Relaxed structures: K3NaMoWO8

A uniaxial stress strained K3NaMoWO8 along [11-20]. Positive strain is tensile. The atoms and the rest of the lattice relaxed, so that the only stress is the imposed one.

K3NaMoWO8 (P3m1), relaxed in HSE06 (our DFT code):
{"group": "P3m1", "cell": {"a": 6.094, "c": 7.682}, "sites": [["K", "1a", 0, 0, 0.0013], ["K", "1b", "1/3", "2/3", 0.3408], ["K", "1c", "2/3", "1/3", 0.6575], ["Mo", "1c", "2/3", "1/3", 0.2163], ["Na", "1a", 0, 0, 0.5007], ["O", "1b", "1/3", "2/3", 0.0128], ["O", "1c", "2/3", "1/3", 0.9894], ["O", "3d", 0.1766, 0.3533, 0.6993], ["O", "3d", 0.3559, 0.178, 0.2999], ["W", "1b", "1/3", "2/3", 0.7836]]}

K3NaMoWO8 (P3m1), relaxed in SOGGA (VASP):
{"group": "P3m1", "cell": {"a": 6.013, "c": 7.625}, "sites": [["K", "1a", 0, 0, 0.0012], ["K", "1b", "1/3", "2/3", 0.3469], ["K", "1c", "2/3", "1/3", 0.6522], ["Mo", "1c", "2/3", "1/3", 0.2131], ["Na", "1a", 0, 0, 0.4997], ["O", "1b", "1/3", "2/3", 0.0204], ["O", "1c", "2/3", "1/3", 0.9824], ["O", "3d", 0.1734, 0.3468, 0.7001], ["O", "3d", 0.35, 0.175, 0.299], ["W", "1b", "1/3", "2/3", 0.7869]]}

K3NaMoWO8 (P3m1), relaxed in r2SCAN+D3(BJ)-ATM (our DFT code):
{"group": "P3m1", "cell": {"a": 5.963, "c": 7.592}, "sites": [["K", "1a", 0, 0, 0.0008], ["K", "1b", "1/3", "2/3", 0.35], ["K", "1c", "2/3", "1/3", 0.6484], ["Mo", "1c", "2/3", "1/3", 0.2121], ["Na", "1a", 0, 0, 0.5004], ["O", "1b", "1/3", "2/3", 0.0211], ["O", "1c", "2/3", "1/3", 0.9805], ["O", "3d", 0.1733, 0.3467, 0.7005], ["O", "3d", 0.3485, 0.1742, 0.2991], ["W", "1b", "1/3", "2/3", 0.7879]]}

K3NaMoWO8 (P3m1), -0.5% uniaxial strain along [11-20], relaxed in HSE06 (our DFT code):
{"group": "Cm", "cell": {"a": 10.578, "b": 6.064, "c": 7.686, "beta": 90.06}, "sites": [["K", "2a", 0.166, 0.5, 0.6592], ["K", "2a", 0.3343, 0, 0.3425], ["K", "2a", 0.4995, 0.5, 0.9987], ["Mo", "2a", 0.3327, 0, 0.7838], ["Na", "2a", 0.5, 0.5, 0.4993], ["O", "2a", 0.1656, 0.5, 0.9872], ["O", "2a", 0.1768, 0, 0.7033], ["O", "2a", 0.3242, 0.5, 0.2987], ["O", "2a", 0.3356, 0, 0.0106], ["O", "4b", 0.0896, 0.264, 0.3015], ["O", "4b", 0.4095, 0.234, 0.6987], ["W", "2a", 0.1672, 0.5, 0.2163]]}

K3NaMoWO8 (P3m1), -0.5% uniaxial strain along [11-20], relaxed in PBEsol (our DFT code):
{"group": "Cm", "cell": {"a": 10.445, "b": 5.987, "c": 7.626, "beta": 90.2}, "sites": [["K", "2a", 0.0003, 0, 0.9989], ["K", "2a", 0.1656, 0.5, 0.6547], ["K", "2a", 0.3344, 0, 0.3468], ["Mo", "2a", 0.3322, 0, 0.7866], ["Na", "2a", 0, 0, 0.4996], ["O", "2a", 0.1635, 0.5, 0.981], ["O", "2a", 0.1731, 0, 0.7047], ["O", "2a", 0.3283, 0.5, 0.295], ["O", "2a", 0.3356, 0, 0.0172], ["O", "4b", 0.0897, 0.26, 0.3018], ["O", "4b", 0.41, 0.2384, 0.6992], ["W", "2a", 0.1678, 0.5, 0.2134]]}

K3NaMoWO8 (P3m1), -0.5% uniaxial strain along [11-20], relaxed in r2SCAN (our DFT code):
{"group": "Cm", "cell": {"a": 10.426, "b": 5.976, "c": 7.631, "beta": 90.12}, "sites": [["K", "2a", 0.0003, 0, 0.9991], ["K", "2a", 0.1655, 0.5, 0.6524], ["K", "2a", 0.3345, 0, 0.3492], ["Mo", "2a", 0.3325, 0, 0.7867], ["Na", "2a", 0.5, 0.5, 0.4995], ["O", "2a", 0.1643, 0.5, 0.9814], ["O", "2a", 0.1738, 0, 0.7029], ["O", "2a", 0.3274, 0.5, 0.2966], ["O", "2a", 0.3346, 0, 0.0171], ["O", "4b", 0.089, 0.2604, 0.3015], ["O", "4b", 0.4107, 0.2383, 0.6994], ["W", "2a", 0.1675, 0.5, 0.2133]]}

K3NaMoWO8 (P3m1), -0.5% uniaxial strain along [11-20], relaxed in SOGGA (VASP):
{"group": "Cm", "cell": {"a": 10.438, "b": 5.983, "c": 7.628, "beta": 90.18}, "sites": [["K", "2a", 0.166, 0.5, 0.6531], ["K", "2a", 0.3345, 0, 0.3478], ["K", "2a", 0.4992, 0.5, 0.999], ["Mo", "2a", 0.3323, 0, 0.787], ["Na", "2a", 0.0002, 0, 0.5004], ["O", "2a", 0.165, 0.5, 0.9796], ["O", "2a", 0.1729, 0, 0.7056], ["O", "2a", 0.3282, 0.5, 0.2968], ["O", "2a", 0.3366, 0, 0.0175], ["O", "4b", 0.0888, 0.2591, 0.3013], ["O", "4b", 0.4099, 0.2384, 0.6989], ["W", "2a", 0.1676, 0.5, 0.2129]]}

K3NaMoWO8 (P3m1), -0.5% uniaxial strain along [11-20], relaxed in r2SCAN+D3(BJ)-ATM (our DFT code):
{"group": "Cm", "cell": {"a": 10.348, "b": 5.933, "c": 7.596, "beta": 90.04}, "sites": [["K", "2a", 0.1659, 0.5, 0.6498], ["K", "2a", 0.3342, 0, 0.3518], ["K", "2a", 0.4993, 0.5, 0.9992], ["Mo", "2a", 0.3328, 0, 0.7882], ["Na", "2a", 0, 0, 0.4996], ["O", "2a", 0.1667, 0.5, 0.9788], ["O", "2a", 0.1734, 0, 0.703], ["O", "2a", 0.327, 0.5, 0.2989], ["O", "2a", 0.335, 0, 0.0196], ["O", "4b", 0.0874, 0.259, 0.2996], ["O", "4b", 0.4118, 0.2395, 0.7001], ["W", "2a", 0.1672, 0.5, 0.2118]]}

K3NaMoWO8 (P3m1), +0.5% uniaxial strain along [11-20], relaxed in HSE06 (our DFT code):
{"group": "Cm", "cell": {"a": 10.535, "b": 6.125, "c": 7.679, "beta": 90.14}, "sites": [["K", "2a", 0.1666, 0.5, 0.6575], ["K", "2a", 0.3334, 0, 0.3408], ["K", "2a", 0.4999, 0.5, 0.0013], ["Mo", "2a", 0.1672, 0.5, 0.2165], ["Na", "2a", 0.4998, 0.5, 0.5006], ["O", "2a", 0.1666, 0.5, 0.9895], ["O", "2a", 0.1754, 0, 0.7004], ["O", "2a", 0.3232, 0.5, 0.2992], ["O", "2a", 0.3338, 0, 0.0127], ["O", "4b", 0.0898, 0.2679, 0.3004], ["O", "4b", 0.4108, 0.2341, 0.6987], ["W", "2a", 0.3329, 0, 0.7834]]}

K3NaMoWO8 (P3m1), +0.5% uniaxial strain along [11-20], relaxed in PBEsol (our DFT code):
{"group": "Cm", "cell": {"a": 10.406, "b": 6.048, "c": 7.618, "beta": 90.08}, "sites": [["K", "2a", 0.0002, 0, 0.001], ["K", "2a", 0.1669, 0.5, 0.6532], ["K", "2a", 0.333, 0, 0.3453], ["Mo", "2a", 0.1667, 0.5, 0.2137], ["Na", "2a", 0.4999, 0.5, 0.5004], ["O", "2a", 0.1662, 0.5, 0.9829], ["O", "2a", 0.1735, 0, 0.7006], ["O", "2a", 0.3255, 0.5, 0.2985], ["O", "2a", 0.3334, 0, 0.0189], ["O", "4b", 0.0878, 0.2635, 0.2995], ["O", "4b", 0.4128, 0.2382, 0.7001], ["W", "2a", 0.3333, 0, 0.7863]]}

K3NaMoWO8 (P3m1), +0.5% uniaxial strain along [11-20], relaxed in r2SCAN (our DFT code):
{"group": "Cm", "cell": {"a": 10.385, "b": 6.036, "c": 7.624, "beta": 90.05}, "sites": [["K", "2a", 0.0001, 0, 0.0009], ["K", "2a", 0.1671, 0.5, 0.6509], ["K", "2a", 0.3329, 0, 0.3475], ["Mo", "2a", 0.1664, 0.5, 0.2136], ["Na", "2a", 0.5, 0.5, 0.5006], ["O", "2a", 0.1668, 0.5, 0.9831], ["O", "2a", 0.1742, 0, 0.6994], ["O", "2a", 0.3249, 0.5, 0.3], ["O", "2a", 0.3329, 0, 0.0185], ["O", "4b", 0.0872, 0.2635, 0.2995], ["O", "4b", 0.4133, 0.2379, 0.7001], ["W", "2a", 0.3336, 0, 0.7863]]}

K3NaMoWO8 (P3m1), +0.5% uniaxial strain along [11-20], relaxed in SOGGA (VASP):
{"group": "Cm", "cell": {"a": 10.399, "b": 6.044, "c": 7.621, "beta": 90.04}, "sites": [["K", "2a", 0.1673, 0.5, 0.6522], ["K", "2a", 0.3332, 0, 0.3468], ["K", "2a", 0.499, 0.5, 0.0012], ["Mo", "2a", 0.1665, 0.5, 0.2133], ["Na", "2a", 0.0001, 0, 0.4998], ["O", "2a", 0.1679, 0.5, 0.9825], ["O", "2a", 0.1728, 0, 0.7012], ["O", "2a", 0.3248, 0.5, 0.3001], ["O", "2a", 0.3346, 0, 0.0202], ["O", "4b", 0.0872, 0.2634, 0.2986], ["O", "4b", 0.413, 0.239, 0.6994], ["W", "2a", 0.3334, 0, 0.7867]]}

K3NaMoWO8 (P3m1), +0.5% uniaxial strain along [11-20], relaxed in r2SCAN+D3(BJ)-ATM (our DFT code):
{"group": "Cm", "cell": {"a": 10.31, "b": 5.993, "c": 7.589, "beta": 90.0}, "sites": [["K", "2a", 0.1674, 0.5, 0.3516], ["K", "2a", 0.3326, 0, 0.65], ["K", "2a", 0.4998, 0.5, 0.9991], ["Mo", "2a", 0.1662, 0.5, 0.7878], ["Na", "2a", 0, 0, 0.4995], ["O", "2a", 0.1675, 0.5, 0.0194], ["O", "2a", 0.1737, 0, 0.3004], ["O", "2a", 0.3253, 0.5, 0.6997], ["O", "2a", 0.333, 0, 0.979], ["O", "4b", 0.0863, 0.2622, 0.7014], ["O", "4b", 0.414, 0.2392, 0.2992], ["W", "2a", 0.3338, 0, 0.2122]]}

K3NaMoWO8 (P3m1), +1% uniaxial strain along [11-20], relaxed in HSE06 (our DFT code) (doubtful: the cells may differ in a second way, such as a distortion that only some of them made, so their differences needn't come from the stated change):
{"group": "Cm", "cell": {"a": 10.491, "b": 6.155, "c": 7.695, "beta": 90.52}, "sites": [["K", "2a", 0.0074, 0, 0.9978], ["K", "2a", 0.1708, 0.5, 0.3398], ["K", "2a", 0.3281, 0, 0.6641], ["Mo", "2a", 0.1611, 0.5, 0.7816], ["Na", "2a", 0.0004, 0, 0.4986], ["O", "2a", 0.1704, 0.5, 0.0078], ["O", "2a", 0.1911, 0, 0.3303], ["O", "2a", 0.312, 0, 0.992], ["O", "2a", 0.3131, 0.5, 0.6856], ["O", "4b", 0.0787, 0.2693, 0.7054], ["O", "4b", 0.4248, 0.2336, 0.2866], ["W", "2a", 0.3384, 0, 0.2183]]}

K3NaMoWO8 (P3m1), +1% uniaxial strain along [11-20], relaxed in PBEsol (our DFT code) (doubtful: the cells may differ in a second way, such as a distortion that only some of them made, so their differences needn't come from the stated change):
{"group": "Cm", "cell": {"a": 10.358, "b": 6.078, "c": 7.638, "beta": 90.91}, "sites": [["K", "2a", 0.0056, 0, 0.9981], ["K", "2a", 0.1705, 0.5, 0.3429], ["K", "2a", 0.3292, 0, 0.6609], ["Mo", "2a", 0.1613, 0.5, 0.7839], ["Na", "2a", 0.5, 0.5, 0.4988], ["O", "2a", 0.1776, 0.5, 0.0133], ["O", "2a", 0.1898, 0, 0.3318], ["O", "2a", 0.3095, 0, 0.9867], ["O", "2a", 0.3133, 0.5, 0.6793], ["O", "4b", 0.0748, 0.2652, 0.7094], ["O", "4b", 0.4276, 0.2371, 0.2848], ["W", "2a", 0.3384, 0, 0.216]]}

K3NaMoWO8 (P3m1), +1% uniaxial strain along [11-20], relaxed in r2SCAN (our DFT code):
{"group": "Cm", "cell": {"a": 10.363, "b": 6.066, "c": 7.622, "beta": 90.15}, "sites": [["K", "2a", 0.0062, 0, 0.9989], ["K", "2a", 0.1679, 0.5, 0.3487], ["K", "2a", 0.3313, 0, 0.6533], ["Mo", "2a", 0.1654, 0.5, 0.786], ["Na", "2a", 0.4998, 0.5, 0.4993], ["O", "2a", 0.1619, 0.5, 0.0166], ["O", "2a", 0.1785, 0, 0.311], ["O", "2a", 0.3226, 0, 0.9822], ["O", "2a", 0.325, 0.5, 0.7026], ["O", "4b", 0.0864, 0.2649, 0.6989], ["O", "4b", 0.4171, 0.2374, 0.2948], ["W", "2a", 0.3346, 0, 0.214]]}

K3NaMoWO8 (P3m1), +1% uniaxial strain along [11-20], relaxed in SOGGA (VASP) (doubtful: the cells may differ in a second way, such as a distortion that only some of them made, so their differences needn't come from the stated change):
{"group": "Cm", "cell": {"a": 10.365, "b": 6.074, "c": 7.627, "beta": 90.68}, "sites": [["K", "2a", 0.01, 0, 0.9976], ["K", "2a", 0.1685, 0.5, 0.3464], ["K", "2a", 0.33, 0, 0.6573], ["Mo", "2a", 0.163, 0.5, 0.7854], ["Na", "2a", 0.4997, 0.5, 0.4992], ["O", "2a", 0.1657, 0.5, 0.016], ["O", "2a", 0.186, 0, 0.3269], ["O", "2a", 0.3101, 0, 0.9833], ["O", "2a", 0.3201, 0.5, 0.6945], ["O", "4b", 0.0806, 0.2653, 0.7027], ["O", "4b", 0.4245, 0.2385, 0.2867], ["W", "2a", 0.3368, 0, 0.2144]]}

K3NaMoWO8 (P3m1), +1% uniaxial strain along [11-20], relaxed in r2SCAN+D3(BJ)-ATM (our DFT code):
{"group": "Cm", "cell": {"a": 10.292, "b": 6.023, "c": 7.585, "beta": 90.08}, "sites": [["K", "2a", 0.0016, 0, 0.9992], ["K", "2a", 0.1683, 0.5, 0.3514], ["K", "2a", 0.3318, 0, 0.6503], ["Mo", "2a", 0.1657, 0.5, 0.7875], ["Na", "2a", 0.4999, 0.5, 0.4995], ["O", "2a", 0.1665, 0.5, 0.0192], ["O", "2a", 0.1752, 0, 0.3041], ["O", "2a", 0.325, 0.5, 0.6996], ["O", "2a", 0.3294, 0, 0.9792], ["O", "4b", 0.0856, 0.2632, 0.7012], ["O", "4b", 0.4156, 0.2384, 0.2975], ["W", "2a", 0.3343, 0, 0.2125]]}

K3NaMoWO8 (P3m1), +1% uniaxial strain along [11-20], other dimensions held, relaxed in HSE06 (our DFT code) (doubtful: the cells may differ in a second way, such as a distortion that only some of them made, so their differences needn't come from the stated change):
{"group": "Cm", "cell": {"a": 10.556, "b": 6.155, "c": 7.682, "beta": 90.0}, "sites": [["K", "2a", 0.0084, 0, 0.0019], ["K", "2a", 0.1689, 0.5, 0.6592], ["K", "2a", 0.3291, 0, 0.3375], ["Mo", "2a", 0.162, 0.5, 0.218], ["Na", "2a", 0.0004, 0, 0.5012], ["O", "2a", 0.1649, 0.5, 0.9912], ["O", "2a", 0.189, 0, 0.674], ["O", "2a", 0.3156, 0.5, 0.3081], ["O", "2a", 0.3158, 0, 0.0093], ["O", "4b", 0.0821, 0.2692, 0.2975], ["O", "4b", 0.422, 0.2337, 0.7112], ["W", "2a", 0.3377, 0, 0.7821]]}

K3NaMoWO8 (P3m1), +1% uniaxial strain along [11-20], other dimensions held, relaxed in PBEsol (our DFT code) (doubtful: the cells may differ in a second way, such as a distortion that only some of them made, so their differences needn't come from the stated change):
{"group": "Cm", "cell": {"a": 10.423, "b": 6.078, "c": 7.622, "beta": 90.0}, "sites": [["K", "2a", 0.0141, 0, 0.0024], ["K", "2a", 0.1658, 0.5, 0.6551], ["K", "2a", 0.3292, 0, 0.3415], ["Mo", "2a", 0.1642, 0.5, 0.2149], ["Na", "2a", 0.4996, 0.5, 0.5013], ["O", "2a", 0.1531, 0.5, 0.9847], ["O", "2a", 0.1854, 0, 0.6744], ["O", "2a", 0.3103, 0, 0.0152], ["O", "2a", 0.3251, 0.5, 0.2917], ["O", "4b", 0.0868, 0.2653, 0.304], ["O", "4b", 0.4217, 0.2382, 0.7128], ["W", "2a", 0.3361, 0, 0.7852]]}

K3NaMoWO8 (P3m1), +1% uniaxial strain along [11-20], other dimensions held, relaxed in r2SCAN (our DFT code):
{"group": "Cm", "cell": {"a": 10.403, "b": 6.066, "c": 7.627, "beta": 90.0}, "sites": [["K", "2a", 0.0065, 0, 0.001], ["K", "2a", 0.1673, 0.5, 0.6518], ["K", "2a", 0.3317, 0, 0.3463], ["Mo", "2a", 0.1658, 0.5, 0.2142], ["Na", "2a", 0.4998, 0.5, 0.5007], ["O", "2a", 0.1603, 0.5, 0.9839], ["O", "2a", 0.1781, 0, 0.6901], ["O", "2a", 0.3236, 0, 0.0174], ["O", "2a", 0.3254, 0.5, 0.2957], ["O", "4b", 0.0876, 0.2649, 0.3021], ["O", "4b", 0.416, 0.2375, 0.7045], ["W", "2a", 0.3343, 0, 0.7858]]}

K3NaMoWO8 (P3m1), +1% uniaxial strain along [11-20], other dimensions held, relaxed in SOGGA (VASP) (doubtful: the cells may differ in a second way, such as a distortion that only some of them made, so their differences needn't come from the stated change):
{"group": "Cm", "cell": {"a": 10.416, "b": 6.074, "c": 7.624, "beta": 90.0}, "sites": [["K", "2a", 0.0147, 0, 0.0018], ["K", "2a", 0.1657, 0.5, 0.6543], ["K", "2a", 0.3299, 0, 0.3435], ["Mo", "2a", 0.165, 0.5, 0.2144], ["Na", "2a", 0.4994, 0.5, 0.5003], ["O", "2a", 0.1506, 0.5, 0.9844], ["O", "2a", 0.183, 0, 0.6773], ["O", "2a", 0.3112, 0, 0.0171], ["O", "2a", 0.3269, 0.5, 0.2875], ["O", "4b", 0.0888, 0.2654, 0.3057], ["O", "4b", 0.4204, 0.2392, 0.711], ["W", "2a", 0.3354, 0, 0.7858]]}

K3NaMoWO8 (P3m1), +1% uniaxial strain along [11-20], other dimensions held, relaxed in r2SCAN+D3(BJ)-ATM (our DFT code):
{"group": "Cm", "cell": {"a": 10.328, "b": 6.023, "c": 7.592, "beta": 90.0}, "sites": [["K", "2a", 0.0053, 0, 0.0009], ["K", "2a", 0.1677, 0.5, 0.6493], ["K", "2a", 0.332, 0, 0.349], ["Mo", "2a", 0.1658, 0.5, 0.2128], ["Na", "2a", 0.4997, 0.5, 0.5005], ["O", "2a", 0.1612, 0.5, 0.9814], ["O", "2a", 0.1767, 0, 0.6922], ["O", "2a", 0.3251, 0, 0.02], ["O", "2a", 0.3261, 0.5, 0.296], ["O", "4b", 0.0871, 0.2635, 0.3012], ["O", "4b", 0.416, 0.2388, 0.7042], ["W", "2a", 0.3342, 0, 0.7872]]}
